Relaxed crystal structures

Rb2TlFeF6 (Fm-3m), relaxed in r2SCAN+U:
{"group": "Fm-3m", "cell": {"a": 9.088}, "sites": [["Rb", "8c", 0.25, 0.25, 0.25], ["Tl", "4a", 0, 0, 0], ["Fe", "4b", 0.5, 0.5, 0.5], ["F", "24e", 0.2865, 0, 0]]}

Rb2NaFeF6 (Fm-3m), relaxed in r2SCAN+U:
{"group": "Fm-3m", "cell": {"a": 8.443}, "sites": [["Rb", "8c", 0.25, 0.25, 0.25], ["Na", "4a", 0, 0, 0], ["Fe", "4b", 0.5, 0.5, 0.5], ["F", "24e", 0.2694, 0, 0]]}

Cs2AgFeF6 (Fm-3m), relaxed in r2SCAN+U:
{"group": "Fm-3m", "cell": {"a": 8.844}, "sites": [["Cs", "8c", 0.25, 0.25, 0.25], ["Ag", "4a", 0, 0, 0], ["Fe", "4b", 0.5, 0.5, 0.5], ["F", "24e", 0.279, 0, 0]]}

FeTaCl2F6 (P4/m), relaxed in r2SCAN+U:
{"group": "P4/m", "cell": {"a": 5.68, "c": 8.177}, "sites": [["Fe", "1a", 0, 0, 0], ["Ta", "1c", 0.5, 0.5, 0], ["Cl", "2g", 0, 0, 0.2655], ["F", "2h", 0.5, 0.5, 0.2275], ["F", "4j", 0.3049, 0.2211, 0]]}

Cs2AgFeF6 (P4/mmm), relaxed in r2SCAN+U:
{"group": "P4/mmm", "cell": {"a": 6.503, "c": 4.233}, "sites": [["Cs", "2e", 0, 0.5, 0.5], ["Fe", "1a", 0, 0, 0], ["Ag", "1c", 0.5, 0.5, 0], ["F", "1b", 0, 0, 0.5], ["F", "1d", 0.5, 0.5, 0.5], ["F", "4j", 0.2074, 0.2074, 0]]}

Cs2FeIF6 (P4/m), relaxed in r2SCAN+U:
{"group": "P4/m", "cell": {"a": 7.167, "c": 4.202}, "sites": [["Cs", "2f", 0, 0.5, 0.5], ["Fe", "1a", 0, 0, 0], ["I", "1c", 0.5, 0.5, 0], ["F", "1b", 0, 0, 0.5], ["F", "1d", 0.5, 0.5, 0.5], ["F", "4j", 0.228, 0.1385, 0]]}

Cs2FeAuF6 (P4/mmm), relaxed in r2SCAN+U:
{"group": "P4/mmm", "cell": {"a": 6.734, "c": 4.097}, "sites": [["Cs", "2e", 0, 0.5, 0.5], ["Fe", "1a", 0, 0, 0], ["Au", "1c", 0.5, 0.5, 0], ["F", "1b", 0, 0, 0.5], ["F", "1d", 0.5, 0.5, 0.5], ["F", "4j", 0.2009, 0.2009, 0]]}

Pb2FeIF6 (P321), relaxed in r2SCAN+U:
{"group": "P321", "cell": {"a": 6.684, "c": 5.549}, "sites": [["Fe", "1a", 0, 0, 0], ["I", "1b", 0, 0, 0.5], ["Pb", "2d", "1/3", "2/3", 0.2849], ["F", "3e", 0.2749, 0, 0], ["F", "3f", 0.5044, 0, 0.5]]}

Ba2FeIF6 (P4/mmm), relaxed in r2SCAN+U:
{"group": "P4/mmm", "cell": {"a": 7.418, "c": 5.161}, "sites": [["Fe", "1a", 0, 0, 0], ["I", "1b", 0, 0, 0.5], ["Ba", "2f", 0, 0.5, 0], ["F", "2e", 0, 0.5, 0.5], ["F", "4j", 0.1865, 0.1865, 0]]}

Ca2FeClF6 (P4/mmm), relaxed in r2SCAN+U:
{"group": "P4/mmm", "cell": {"a": 6.614, "c": 4.466}, "sites": [["Fe", "1a", 0, 0, 0], ["Cl", "1b", 0, 0, 0.5], ["Ca", "2f", 0, 0.5, 0], ["F", "2e", 0, 0.5, 0.5], ["F", "4j", 0.2087, 0.2087, 0]]}

Tl2AgFeF6 (P4/m), relaxed in r2SCAN+U:
{"group": "P4/m", "cell": {"a": 6.283, "c": 4.208}, "sites": [["Tl", "2f", 0, 0.5, 0.5], ["Fe", "1a", 0, 0, 0], ["Ag", "1c", 0.5, 0.5, 0], ["F", "1b", 0, 0, 0.5], ["F", "1d", 0.5, 0.5, 0.5], ["F", "4j", 0.2433, 0.1803, 0]]}
